Relaxed structures from a DFT study of these cases:
- tetrakis(tert-butoxo)hafnium adsorbed on Cu2O(100) with 5.6 bridging OH per nm² (a model of copper's native oxide)
- the reaction O-H* + Hf(OtBu)4 → O-Hf(OtBu)3* + tBuOH (Hf(OtBu)4 = tetrakis(tert-butoxo)hafnium) on Cu2O(100) with 5.6 bridging OH per nm² (a model of copper's native oxide)
- the reaction Hf(OtBu)4 → Hf(OtBu)3* + OtBu* (with further changes of bonds; Hf(OtBu)4 = tetrakis(tert-butoxo)hafnium) on Cu2O(100) with 5.6 bridging OH per nm² (a model of copper's native oxide)

They can include metastable forms and reference structures, such as a clean host or a free molecule. Learned potentials proposed many of the starting structures, and made any amorphous part.

A slab (C16Cu64H52HfO44), relaxed in r2SCAN+rVV10 with the first 56 atoms held:
177
Lattice="11.9648 0 0 0 11.9648 0 0 0 32.5" pbc="T T F"
H 2.984 0.804 6.008
H 8.967 0.816 6.012
H 5.975 3.802 6.002
H 11.955 3.81 6.005
H 2.991 6.791 6.003
H 8.97 6.787 6
H -0.001 9.783 6.015
H 5.982 9.79 6.003
O 5.976 2.989 6.521
O 11.957 2.994 6.521
O 2.989 5.976 6.522
O 8.971 5.975 6.521
O 5.98 8.975 6.521
O 11.962 8.967 6.53
O 2.984 11.954 6.526
O 8.966 11.963 6.525
Cu 1.565 0.014 7.71
Cu 4.402 0.014 7.711
Cu 7.549 0.019 7.712
Cu 10.384 0.017 7.71
Cu 1.411 3.013 7.706
Cu 4.558 3.011 7.706
Cu 7.394 3.013 7.707
Cu 10.54 3.014 7.707
Cu 1.57 6.001 7.706
Cu 4.406 5.999 7.708
Cu 7.552 5.999 7.706
Cu 10.388 6.001 7.708
Cu 1.416 8.988 7.714
Cu 4.563 8.997 7.706
Cu 7.397 8.995 7.708
Cu 10.542 8.988 7.713
O 5.975 0.001 8.656
O 2.984 2.988 8.651
O 8.967 2.99 8.653
O 5.98 5.982 8.652
O 11.962 5.983 8.652
O 2.992 8.972 8.655
O 8.968 8.971 8.656
O 11.957 11.963 8.655
Cu 2.983 1.487 9.714
Cu 5.978 1.505 9.71
Cu 8.969 1.488 9.714
Cu 11.958 1.503 9.708
Cu 2.985 4.491 9.708
Cu 5.98 4.481 9.716
Cu 8.97 4.493 9.71
Cu 11.96 4.482 9.714
Cu 2.989 7.469 9.715
Cu 5.978 7.486 9.708
Cu 8.969 7.469 9.718
Cu 11.961 7.485 9.71
Cu 2.986 10.476 9.71
Cu 5.977 10.464 9.718
Cu 8.969 10.476 9.71
Cu 11.958 10.46 9.715
O 2.983 0 10.788
O 0.047 2.986 10.784
O 6.002 2.989 10.789
O 2.942 5.979 10.793
O 8.89 5.977 10.789
O 0.023 8.969 10.797
O 5.956 8.97 10.789
O 9.035 11.963 10.792
Cu 4.506 0.005 11.814
Cu 7.516 2.959 11.838
Cu 1.423 5.998 11.836
Cu 10.388 5.981 11.846
Cu 7.461 8.982 11.845
Cu 7.531 11.954 11.846
Cu 1.535 3.023 11.866
Cu 10.522 2.957 11.854
Cu 4.528 3.063 11.883
Cu 4.414 5.984 11.894
Cu 7.388 5.98 11.859
Cu 4.484 8.943 11.892
Cu 1.498 8.974 11.899
Cu 10.487 8.968 11.861
Cu 1.526 11.912 11.904
Cu 10.524 11.916 11.881
O 9.021 2.927 12.904
O 3.027 3.127 12.942
O 11.884 5.981 12.902
O 8.969 8.999 12.898
O 6.008 11.956 12.873
O 5.905 5.971 12.959
O 2.997 8.972 12.974
O 0.043 11.843 12.981
Cu 3.164 1.536 13.831
Cu 6.131 1.55 13.833
Cu 6.137 4.363 13.831
Cu 11.92 4.383 13.819
Cu 8.92 4.526 13.806
Cu 8.879 7.411 13.816
Cu 6.054 10.398 13.848
Cu 3.171 10.583 13.834
Cu 9.056 1.368 13.878
Cu 0.038 1.482 13.867
Cu 2.703 4.658 13.907
Cu 2.7 7.449 13.947
Cu 11.832 7.509 13.93
Cu 6.039 7.574 13.858
Cu 11.869 10.28 13.946
Cu 9.012 10.547 13.886
O 3.32 0.088 14.954
O 6.263 2.949 15.035
O 11.95 2.941 14.995
O 8.736 5.962 14.956
O 2.29 6.042 15.052
O 6.067 8.995 15.053
O 9.033 11.944 15.103
O 11.673 8.886 15.151
H 4.206 0.087 15.343
H 7.157 2.937 15.404
H 0.8 2.99 15.512
H 6.91 8.994 15.524
H 9.471 5.977 15.58
H 9.874 11.924 15.579
H 5.041 5.845 15.787
H 0.399 8.865 15.833
H 2.758 6.031 15.913
H 1.325 10.872 16.056
H 3.638 3.802 16.28
H 10.974 4.881 16.446
H 3.613 9.783 16.481
H 6.335 5.273 16.841
C 5.402 5.84 16.821
H 10.441 7.402 16.851
H 5.606 6.874 17.109
C 1.226 11.091 17.121
H 9.442 4.425 17.229
H 1.558 0.156 17.266
C 3.996 3.808 17.315
H 4.865 3.151 17.356
C 10.494 4.666 17.405
H 0.174 11.008 17.406
C 3.523 10.119 17.517
H 8.909 6.947 17.637
H 3.966 11.114 17.601
C 4.356 5.226 17.745
O 3.172 6.03 17.65
H 10.984 3.781 17.815
C 9.979 7.104 17.798
O 1.544 8.803 17.76
H 3.209 3.411 17.961
C 2.063 10.129 17.955
H 4.098 9.434 18.148
C 10.644 5.848 18.354
O 0.066 6.106 18.497
Hf 1.742 7.027 18.54
H 10.106 7.934 18.497
C 4.847 5.245 19.187
H 5.761 4.656 19.286
C 1.948 10.493 19.432
H 5.054 6.269 19.505
H 2.308 11.51 19.603
H 9.006 5.302 19.662
C 10.077 5.506 19.728
H 0.906 10.436 19.755
H 4.091 4.824 19.854
H 2.539 9.808 20.043
H 10.574 4.622 20.133
H 10.229 6.339 20.417
O 2.244 7.218 20.374
H 0.694 5.403 21.499
H 2.384 4.886 21.638
C 2.092 7.024 21.774
H 0.093 7.837 21.773
C 1.638 5.588 22.015
H 4.19 6.59 22.037
H 1.359 9.034 22.088
H 3.775 8.303 22.212
C 1.044 8.008 22.282
C 3.445 7.285 22.426
H 1.495 5.4 23.081
H 0.888 7.889 23.356
H 3.384 7.161 23.509

A slab (C16Cu64H52HfO44), relaxed in r2SCAN+rVV10 with the first 56 atoms held:
177
Lattice="11.9648 0 0 0 11.9648 0 0 0 32.5" pbc="T T F"
H 2.984 0.804 6.008
H 8.967 0.816 6.012
H 5.975 3.802 6.002
H 11.955 3.81 6.005
H 2.991 6.791 6.003
H 8.97 6.787 6
H -0.001 9.783 6.015
H 5.982 9.79 6.003
O 5.976 2.989 6.521
O 11.957 2.994 6.521
O 2.989 5.976 6.522
O 8.971 5.975 6.521
O 5.98 8.975 6.521
O 11.962 8.967 6.53
O 2.984 11.954 6.526
O 8.966 11.963 6.525
Cu 1.565 0.014 7.71
Cu 4.402 0.014 7.711
Cu 7.549 0.019 7.712
Cu 10.384 0.017 7.71
Cu 1.411 3.013 7.706
Cu 4.558 3.011 7.706
Cu 7.394 3.013 7.707
Cu 10.54 3.014 7.707
Cu 1.57 6.001 7.706
Cu 4.406 5.999 7.708
Cu 7.552 5.999 7.706
Cu 10.388 6.001 7.708
Cu 1.416 8.988 7.714
Cu 4.563 8.997 7.706
Cu 7.397 8.995 7.708
Cu 10.542 8.988 7.713
O 5.975 0.001 8.656
O 2.984 2.988 8.651
O 8.967 2.99 8.653
O 5.98 5.982 8.652
O 11.962 5.983 8.652
O 2.992 8.972 8.655
O 8.968 8.971 8.656
O 11.957 11.963 8.655
Cu 2.983 1.487 9.714
Cu 5.978 1.505 9.71
Cu 8.969 1.488 9.714
Cu 11.958 1.503 9.708
Cu 2.985 4.491 9.708
Cu 5.98 4.481 9.716
Cu 8.97 4.493 9.71
Cu 11.96 4.482 9.714
Cu 2.989 7.469 9.715
Cu 5.978 7.486 9.708
Cu 8.969 7.469 9.718
Cu 11.961 7.485 9.71
Cu 2.986 10.476 9.71
Cu 5.977 10.464 9.718
Cu 8.969 10.476 9.71
Cu 11.958 10.46 9.715
O 8.976 -0.001 10.786
O 6.059 2.99 10.801
O 11.901 2.99 10.784
O 2.991 5.976 10.792
O 8.971 5.976 10.788
O 0.117 8.97 10.787
O 5.839 8.971 10.78
O 2.988 11.963 10.795
Cu 1.46 2.984 11.812
Cu 4.534 2.986 11.834
Cu 7.471 5.974 11.85
Cu 7.386 8.97 11.755
Cu 10.55 8.97 11.785
Cu 7.474 11.963 11.847
Cu 4.49 0.007 11.858
Cu 7.534 2.986 11.924
Cu 10.445 2.986 11.912
Cu 1.509 6.024 11.879
Cu 4.489 5.964 11.86
Cu 10.47 6.036 11.852
Cu 4.414 8.967 11.942
Cu 1.508 11.909 11.884
Cu 10.471 11.899 11.856
Cu 1.534 8.967 11.955
O 8.962 8.975 12.686
O 2.986 2.984 12.834
O 5.986 5.973 12.931
O 11.963 6.114 12.923
O 11.962 11.817 12.929
O 5.988 11.962 12.927
O 9.003 2.986 13.054
O 2.977 8.966 13.096
Cu 8.885 7.496 13.744
Cu 8.882 10.45 13.749
Cu 0.011 1.493 13.751
Cu 3.115 1.455 13.841
Cu 0.011 4.477 13.751
Cu 3.102 4.513 13.842
Cu 8.996 1.343 13.902
Cu 6.066 1.573 13.873
Cu 6.064 4.397 13.876
Cu 9 4.63 13.898
Cu 3.128 7.339 13.94
Cu 5.981 7.549 13.883
Cu 5.983 10.387 13.88
Cu 3.138 10.592 13.939
Cu 0.123 7.61 13.98
Cu 0.123 10.319 13.984
O 0.011 2.985 14.836
O 8.859 6.139 14.954
O 8.852 11.804 14.964
O 3.243 0.084 15.076
O 6.084 2.984 15.071
O 3.217 5.883 15.079
O 5.905 8.969 15.069
O 0.348 8.962 15.29
H 0.783 2.985 15.416
H 4.124 0.113 15.473
H 4.093 5.853 15.487
H 1.294 8.96 15.513
H 6.922 2.984 15.551
H 9.604 6.337 15.567
H 6.68 8.969 15.645
H 9.598 11.605 15.574
H 0.675 0.658 15.945
H 0.617 5.27 15.977
H 10.355 1.609 16.225
H 10.289 4.345 16.278
O 10.83 7.053 16.705
O 10.842 10.88 16.695
H 2.956 8.061 16.777
H 2.967 9.847 16.776
C 0.682 0.445 17.018
H 7.988 7.653 17.009
H 7.996 10.265 16.965
C 0.626 5.479 17.05
C 10.281 1.216 17.241
H 1.348 6.279 17.211
H 1.38 11.587 17.172
C 10.199 4.778 17.277
Hf 11.203 8.967 17.313
H 9.252 0.908 17.433
H 9.178 5.135 17.422
C 3.159 8.953 17.38
C 11.246 0.062 17.478
H 1.059 1.326 17.547
C 11.2 5.904 17.503
H 0.97 4.584 17.579
H 4.224 8.947 17.62
H 10.529 2.027 17.924
H 10.387 3.985 18
C 7.715 10.229 18.022
H 6.609 7.739 18.129
C 7.701 7.73 18.062
H 6.624 10.24 18.095
O 0.928 8.962 18.23
O 9.699 8.976 18.54
H 8.099 11.137 18.488
H 8.066 6.834 18.565
C 2.296 8.958 18.639
C 8.293 8.987 18.702
H 2.39 6.803 18.915
H 2.404 11.114 18.909
C 11.2 6.229 19.001
C 11.236 11.719 18.979
H 11.862 7.061 19.242
H 11.88 10.876 19.233
H 10.197 6.479 19.344
H 10.226 11.493 19.321
H 11.606 0.622 19.53
C 2.569 7.716 19.482
C 2.577 10.202 19.479
H 11.555 5.36 19.559
H 3.609 7.714 19.815
H 3.617 10.197 19.811
C 7.99 9.013 20.197
H 1.927 7.708 20.365
H 6.913 9.019 20.379
H 1.935 10.216 20.362
H 8.42 8.134 20.682
H 8.426 9.904 20.653

A slab (C16Cu64H52HfO44), relaxed in r2SCAN+rVV10 with the first 56 atoms held:
177
Lattice="11.9648 0 0 0 11.9648 0 0 0 32.5" pbc="T T F"
H 2.984 0.804 6.008
H 8.967 0.816 6.012
H 5.975 3.802 6.002
H 11.955 3.81 6.005
H 2.991 6.791 6.003
H 8.97 6.787 6
H -0.001 9.783 6.015
H 5.982 9.79 6.003
O 5.976 2.989 6.521
O 11.957 2.994 6.521
O 2.989 5.976 6.522
O 8.971 5.975 6.521
O 5.98 8.975 6.521
O 11.962 8.967 6.53
O 2.984 11.954 6.526
O 8.966 11.963 6.525
Cu 1.565 0.014 7.71
Cu 4.402 0.014 7.711
Cu 7.549 0.019 7.712
Cu 10.384 0.017 7.71
Cu 1.411 3.013 7.706
Cu 4.558 3.011 7.706
Cu 7.394 3.013 7.707
Cu 10.54 3.014 7.707
Cu 1.57 6.001 7.706
Cu 4.406 5.999 7.708
Cu 7.552 5.999 7.706
Cu 10.388 6.001 7.708
Cu 1.416 8.988 7.714
Cu 4.563 8.997 7.706
Cu 7.397 8.995 7.708
Cu 10.542 8.988 7.713
O 5.975 0.001 8.656
O 2.984 2.988 8.651
O 8.967 2.99 8.653
O 5.98 5.982 8.652
O 11.962 5.983 8.652
O 2.992 8.972 8.655
O 8.968 8.971 8.656
O 11.957 11.963 8.655
Cu 2.983 1.487 9.714
Cu 5.978 1.505 9.71
Cu 8.969 1.488 9.714
Cu 11.958 1.503 9.708
Cu 2.985 4.491 9.708
Cu 5.98 4.481 9.716
Cu 8.97 4.493 9.71
Cu 11.96 4.482 9.714
Cu 2.989 7.469 9.715
Cu 5.978 7.486 9.708
Cu 8.969 7.469 9.718
Cu 11.961 7.485 9.71
Cu 2.986 10.476 9.71
Cu 5.977 10.464 9.718
Cu 8.969 10.476 9.71
Cu 11.958 10.46 9.715
O 3.013 0 10.79
O 0.041 2.988 10.79
O 5.948 2.989 10.792
O 2.987 5.979 10.79
O 8.97 5.978 10.79
O 5.964 8.97 10.791
O 11.932 8.968 10.79
O 8.984 11.963 10.789
Cu 7.461 2.971 11.837
Cu 10.502 2.961 11.848
Cu 1.518 3.01 11.894
Cu 4.482 3.032 11.904
Cu 1.5 5.964 11.865
Cu 4.474 5.983 11.868
Cu 7.474 5.98 11.857
Cu 10.471 5.956 11.85
Cu 1.459 8.981 11.863
Cu 4.468 8.967 11.866
Cu 7.445 8.975 11.88
Cu 10.441 8.97 11.871
Cu 7.503 11.939 11.874
Cu 10.487 11.947 11.85
Cu 1.53 11.951 11.87
Cu 4.512 11.959 11.853
O 8.978 2.947 12.877
O 0.001 5.911 12.919
O 5.977 5.974 12.918
O 2.96 9.005 12.924
O 8.942 8.994 12.942
O 0.024 11.913 12.912
O 6.003 11.932 12.932
O 2.998 3.083 12.995
Cu 0.014 1.529 13.844
Cu 0.007 4.323 13.849
Cu 6.047 4.369 13.819
Cu 9.018 4.518 13.824
Cu 8.999 7.398 13.844
Cu 5.947 7.584 13.813
Cu 11.933 10.296 13.802
Cu 9.028 1.4 13.864
Cu 3.119 1.485 13.888
Cu 6.045 1.546 13.863
Cu 0.022 7.484 13.866
Cu 2.886 7.452 13.901
Cu 5.917 10.385 13.917
Cu 3.106 10.571 13.878
Cu 9.027 10.556 13.903
Cu 2.97 4.646 13.969
O 3.23 0.046 15.046
O 6.069 2.968 15.041
O 9.026 5.948 14.99
O 11.88 8.9 15.025
O 9.036 0.014 15.086
O 0 2.92 15.066
O 2.821 6.074 15.136
O 5.974 8.954 15.066
H 4.117 0.048 15.432
H 0.844 2.923 15.537
H 6.916 2.975 15.505
H 9.857 5.963 15.481
H 9.87 0.029 15.572
H 3.567 6.217 15.742
H 5.219 8.826 15.66
H 0.656 8.981 15.653
H 6.663 6.77 15.997
H 1.121 11.759 15.998
H 5.565 5.372 16.14
H 0.168 5.868 16.168
H 11.55 10.893 16.269
C 6.22 6.056 16.691
C 0.383 11.465 16.747
H 1.975 4.321 16.983
H 10.894 4.874 16.966
H 7.035 5.461 17.11
C 11.58 5.714 17.101
H 11.918 0.407 17.183
O 4.325 7.465 17.215
H 11.014 6.623 17.325
O 1.743 9.509 17.25
H 0.758 3.302 17.796
C 5.45 6.756 17.796
H 6.671 8.527 17.779
C 1.046 10.635 17.839
H 2.793 11.888 17.849
C 1.415 4.167 17.911
Hf 2.658 8.006 18.143
H 4.315 4.97 18.221
C 0.6 5.419 18.227
H 11.245 9.461 18.215
O 1.489 6.515 18.331
C 6.336 7.777 18.498
C 2.067 11.502 18.568
H 2.123 3.961 18.716
C 4.912 5.705 18.764
C 11.946 10.08 18.78
H 7.217 7.293 18.926
H 1.576 0.386 19.05
H 5.733 5.182 19.259
H 5.785 8.275 19.298
H 2.592 10.925 19.33
H 11.386 10.888 19.258
H 11.139 4.441 19.536
H 4.291 6.154 19.543
C 11.842 5.276 19.562
H 0.431 9.47 19.567
H 11.29 6.19 19.788
O 3.139 8.558 19.912
H 0.6 5.098 20.362
H 5.234 9.557 21.181
H 3.922 10.745 21.193
C 3.258 8.689 21.324
H 4.736 7.119 21.52
H 1.543 9.997 21.502
H 3.056 6.56 21.637
H 1.162 8.27 21.639
C 4.263 9.798 21.615
C 3.744 7.365 21.903
C 1.89 9.042 21.898
H 4.389 9.927 22.692
H 3.803 7.424 22.992
H 1.939 9.118 22.986

A slab (C16Cu64H52HfO44), relaxed in r2SCAN+rVV10 with the first 56 atoms held:
177
Lattice="11.9648 0 0 0 11.9648 0 0 0 32.5" pbc="T T F"
H 2.984 0.804 6.008
H 8.967 0.816 6.012
H 5.975 3.802 6.002
H 11.955 3.81 6.005
H 2.991 6.791 6.003
H 8.97 6.787 6
H -0.001 9.783 6.015
H 5.982 9.79 6.003
O 5.976 2.989 6.521
O 11.957 2.994 6.521
O 2.989 5.976 6.522
O 8.971 5.975 6.521
O 5.98 8.975 6.521
O 11.962 8.967 6.53
O 2.984 11.954 6.526
O 8.966 11.963 6.525
Cu 1.565 0.014 7.71
Cu 4.402 0.014 7.711
Cu 7.549 0.019 7.712
Cu 10.384 0.017 7.71
Cu 1.411 3.013 7.706
Cu 4.558 3.011 7.706
Cu 7.394 3.013 7.707
Cu 10.54 3.014 7.707
Cu 1.57 6.001 7.706
Cu 4.406 5.999 7.708
Cu 7.552 5.999 7.706
Cu 10.388 6.001 7.708
Cu 1.416 8.988 7.714
Cu 4.563 8.997 7.706
Cu 7.397 8.995 7.708
Cu 10.542 8.988 7.713
O 5.975 0.001 8.656
O 2.984 2.988 8.651
O 8.967 2.99 8.653
O 5.98 5.982 8.652
O 11.962 5.983 8.652
O 2.992 8.972 8.655
O 8.968 8.971 8.656
O 11.957 11.963 8.655
Cu 2.983 1.487 9.714
Cu 5.978 1.505 9.71
Cu 8.969 1.488 9.714
Cu 11.958 1.503 9.708
Cu 2.985 4.491 9.708
Cu 5.98 4.481 9.716
Cu 8.97 4.493 9.71
Cu 11.96 4.482 9.714
Cu 2.989 7.469 9.715
Cu 5.978 7.486 9.708
Cu 8.969 7.469 9.718
Cu 11.961 7.485 9.71
Cu 2.986 10.476 9.71
Cu 5.977 10.464 9.718
Cu 8.969 10.476 9.71
Cu 11.958 10.46 9.715
O 3.025 -0.001 10.796
O 0.063 2.988 10.784
O 5.937 2.992 10.783
O 2.938 5.976 10.793
O 9.023 5.975 10.791
O 6.021 8.977 10.795
O 11.863 8.97 10.8
O 8.949 11.958 10.78
Cu 1.516 0.004 11.85
Cu 7.46 3.032 11.802
Cu 10.52 3.002 11.827
Cu 4.455 6.041 11.83
Cu 7.488 6.011 11.785
Cu 1.437 8.989 11.807
Cu 4.482 9.006 11.801
Cu 10.462 11.955 11.822
Cu 4.515 0.036 11.887
Cu 7.474 -0.001 11.875
Cu 1.533 2.997 11.891
Cu 4.473 3.013 11.886
Cu 10.51 5.944 11.861
Cu 1.462 5.977 11.895
Cu 7.477 8.884 11.925
Cu 10.435 8.836 11.973
O 8.982 3.016 12.822
O 5.996 6.145 12.834
O 2.962 9.014 12.837
O 11.958 0.01 12.885
O 6.01 0.063 12.977
O 3.01 3.018 12.991
O 11.945 5.969 13
O 8.93 8.709 13.043
Cu 9.019 1.431 13.734
Cu 9.049 10.435 13.716
Cu 6 4.596 13.793
Cu 2.958 7.454 13.822
Cu 0.109 10.408 13.836
Cu 2.981 10.579 13.818
Cu 3.008 1.428 13.907
Cu 0.074 1.557 13.871
Cu 6.064 1.68 13.859
Cu 0.069 4.363 13.904
Cu 9.141 4.464 13.917
Cu 2.976 4.611 13.904
Cu 0.178 7.568 13.874
Cu 5.787 7.65 13.858
Cu 5.768 10.45 13.88
Cu 8.489 8.219 14.778
O 9.037 11.916 14.828
O 6.027 3.176 14.93
O 2.877 6.061 15.043
H 9.957 6.397 15.023
O 0.248 9.004 15.035
O 5.426 9.036 15.024
O 0.133 2.941 15.095
O 2.961 11.955 15.067
O 9.255 5.757 15.221
H 9.816 11.927 15.397
H 0.996 2.93 15.53
H 6.791 3.297 15.539
H 1.118 9.034 15.455
H 3.642 6.078 15.633
H 3.78 11.928 15.579
H 6.073 9.017 15.742
H 10.063 9.818 16.248
H 7.598 10.437 16.198
H 9.611 1.887 16.264
H 7.165 1.183 16.365
H 11.931 5.336 16.529
O 8.316 7.857 16.616
H 5.01 7.245 16.731
O 8.028 3.806 16.78
H 4.983 4.635 16.804
H 11.816 7.074 16.867
Hf 8.416 5.751 17.17
C 7.523 10.083 17.23
C 7.02 1.67 17.333
C 9.501 2.015 17.342
H 6.056 2.18 17.329
C 0.162 6.11 17.277
C 9.94 9.508 17.288
H 1.242 6.147 17.441
H 6.503 9.755 17.449
H 10.677 8.73 17.477
C 8.53 8.985 17.522
C 8.149 2.653 17.635
H 10.307 2.665 17.676
H 9.6 1.044 17.837
C 4.788 7.235 17.802
C 4.736 4.743 17.865
H 3.703 7.267 17.935
H 10.155 10.359 17.94
H 7.73 10.939 17.873
H 3.648 4.788 17.971
H 6.992 0.897 18.102
O 6.778 5.967 18.197
H 5.21 8.143 18.236
H 11.799 3.679 18.329
O 9.98 5.73 18.286
H 5.09 3.846 18.375
C 5.39 5.992 18.454
C 11.381 5.79 18.569
C 8.357 8.544 18.973
C 8.068 3.06 19.108
C 11.842 4.44 19.108
H 9.027 7.725 19.233
H 7.335 8.225 19.165
H 7.09 3.482 19.342
H 11.313 7.847 19.271
H 8.831 3.8 19.353
H 0.911 4.511 19.452
C 11.616 6.863 19.628
H 8.591 9.386 19.629
H 8.23 2.187 19.744
H 11.219 4.126 19.947
H 0.711 6.907 19.89
C 5.181 6.035 19.967
H 4.117 6.054 20.212
H 5.63 5.157 20.434
H 5.65 6.926 20.389
H 11.047 6.632 20.53

A slab (C16Cu64H52HfO44), relaxed in r2SCAN+rVV10 with the first 56 atoms held:
177
Lattice="11.9648 0 0 0 11.9648 0 0 0 32.5" pbc="T T F"
H 2.984 0.804 6.008
H 8.967 0.816 6.012
H 5.975 3.802 6.002
H 11.955 3.81 6.005
H 2.991 6.791 6.003
H 8.97 6.787 6
H -0.001 9.783 6.015
H 5.982 9.79 6.003
O 5.976 2.989 6.521
O 11.957 2.994 6.521
O 2.989 5.976 6.522
O 8.971 5.975 6.521
O 5.98 8.975 6.521
O 11.962 8.967 6.53
O 2.984 11.954 6.526
O 8.966 11.963 6.525
Cu 1.565 0.014 7.71
Cu 4.402 0.014 7.711
Cu 7.549 0.019 7.712
Cu 10.384 0.017 7.71
Cu 1.411 3.013 7.706
Cu 4.558 3.011 7.706
Cu 7.394 3.013 7.707
Cu 10.54 3.014 7.707
Cu 1.57 6.001 7.706
Cu 4.406 5.999 7.708
Cu 7.552 5.999 7.706
Cu 10.388 6.001 7.708
Cu 1.416 8.988 7.714
Cu 4.563 8.997 7.706
Cu 7.397 8.995 7.708
Cu 10.542 8.988 7.713
O 5.975 0.001 8.656
O 2.984 2.988 8.651
O 8.967 2.99 8.653
O 5.98 5.982 8.652
O 11.962 5.983 8.652
O 2.992 8.972 8.655
O 8.968 8.971 8.656
O 11.957 11.963 8.655
Cu 2.983 1.487 9.714
Cu 5.978 1.505 9.71
Cu 8.969 1.488 9.714
Cu 11.958 1.503 9.708
Cu 2.985 4.491 9.708
Cu 5.98 4.481 9.716
Cu 8.97 4.493 9.71
Cu 11.96 4.482 9.714
Cu 2.989 7.469 9.715
Cu 5.978 7.486 9.708
Cu 8.969 7.469 9.718
Cu 11.961 7.485 9.71
Cu 2.986 10.476 9.71
Cu 5.977 10.464 9.718
Cu 8.969 10.476 9.71
Cu 11.958 10.46 9.715
O 0.002 2.99 10.792
O 5.973 2.99 10.789
O 2.995 5.976 10.79
O 8.957 5.978 10.794
O 5.978 8.971 10.788
O 11.954 8.971 10.793
O 2.98 11.961 10.787
O 8.987 11.962 10.789
Cu 1.496 5.968 11.848
Cu 10.462 5.973 11.849
Cu 4.478 11.95 11.85
Cu 1.503 0.003 11.877
Cu 10.475 0.008 11.868
Cu 1.49 2.978 11.877
Cu 4.492 2.984 11.879
Cu 7.465 2.995 11.862
Cu 10.468 2.991 11.861
Cu 4.476 5.972 11.877
Cu 7.471 5.981 11.878
Cu 4.491 8.943 11.869
Cu 1.484 8.95 11.866
Cu 7.463 8.962 11.872
Cu 10.46 8.971 11.866
Cu 7.492 11.955 11.856
O 0.007 0.026 12.939
O 2.994 2.956 12.942
O 8.965 2.996 12.925
O 0.001 5.972 12.909
O 5.971 5.982 12.939
O 2.989 8.915 12.925
O 8.962 8.968 12.936
O 5.984 11.949 12.901
Cu 6.005 4.367 13.826
Cu 5.969 7.588 13.842
Cu 11.921 7.561 13.836
Cu 3.021 1.369 13.864
Cu 8.974 1.421 13.871
Cu 6.021 1.542 13.866
Cu 11.905 1.591 13.894
Cu 11.916 4.406 13.869
Cu 2.916 4.5 13.925
Cu 9.036 4.568 13.875
Cu 2.91 7.358 13.893
Cu 9.044 7.397 13.883
Cu 5.991 10.397 13.875
Cu 11.932 10.412 13.868
Cu 3.013 10.488 13.865
Cu 8.974 10.545 13.877
O 6.013 2.962 15.042
O 2.674 5.936 15.039
O 11.842 8.98 15.024
O 3.012 11.907 15.043
O 8.94 0.002 15.059
O 11.789 3.008 15.072
O 9.097 5.98 15.076
O 5.943 8.989 15.063
H 6.839 2.981 15.545
H 9.958 5.974 15.515
H 3.844 11.913 15.534
H 9.749 0.005 15.585
H 0.667 8.963 15.58
H 6.753 8.971 15.588
H 0.588 3.012 15.663
H 6.675 6.044 15.842
H 3.152 5.964 15.88
H 2.66 2.939 16.423
H 2.539 8.283 16.354
H 5.321 5.108 16.489
H 0.778 6.421 16.458
C 5.967 5.974 16.674
H 5.36 6.884 16.691
H 1.823 1.434 16.853
H 4.829 1.833 16.928
C 2.195 2.383 17.246
H 8.238 4.506 17.163
H 8.365 7.086 17.429
H 11.682 7.503 17.39
C 2.291 8.557 17.386
H 1.568 9.379 17.379
C 0.517 6.761 17.463
H 4.115 0.337 17.591
H 1.359 2.968 17.644
C 4.418 1.361 17.824
H 6.831 3.657 17.857
H 3.207 8.923 17.856
C 7.512 4.504 17.982
C 6.716 5.806 17.991
H 0.147 5.907 18.035
O 2.767 6.359 18.177
C 7.628 7.003 18.232
C 1.746 7.353 18.152
C 3.227 2.158 18.348
H 7.036 7.921 18.267
H 5.198 1.317 18.586
O 3.692 3.422 18.773
H 8.045 4.378 18.926
O 5.765 5.746 19.046
H 8.151 6.896 19.185
H 2.201 0.475 19.252
Hf 3.91 5.25 19.302
C 2.593 1.453 19.543
C 1.406 7.759 19.583
H 0.618 8.515 19.593
H 1.772 2.051 19.943
H 2.286 8.167 20.085
H 1.062 6.893 20.151
H 3.333 1.311 20.331
O 3.48 5.481 21.153
H 3.85 3.205 22.438
H 2.13 3.623 22.448
C 3.455 5.325 22.56
H 5.591 5.018 22.671
H 1.417 6.028 22.706
H 5.091 6.706 22.84
C 3.104 3.874 22.872
H 2.637 7.301 22.857
C 4.836 5.678 23.102
C 2.397 6.27 23.12
H 3.069 3.703 23.95
H 4.866 5.577 24.189
H 2.343 6.191 24.207
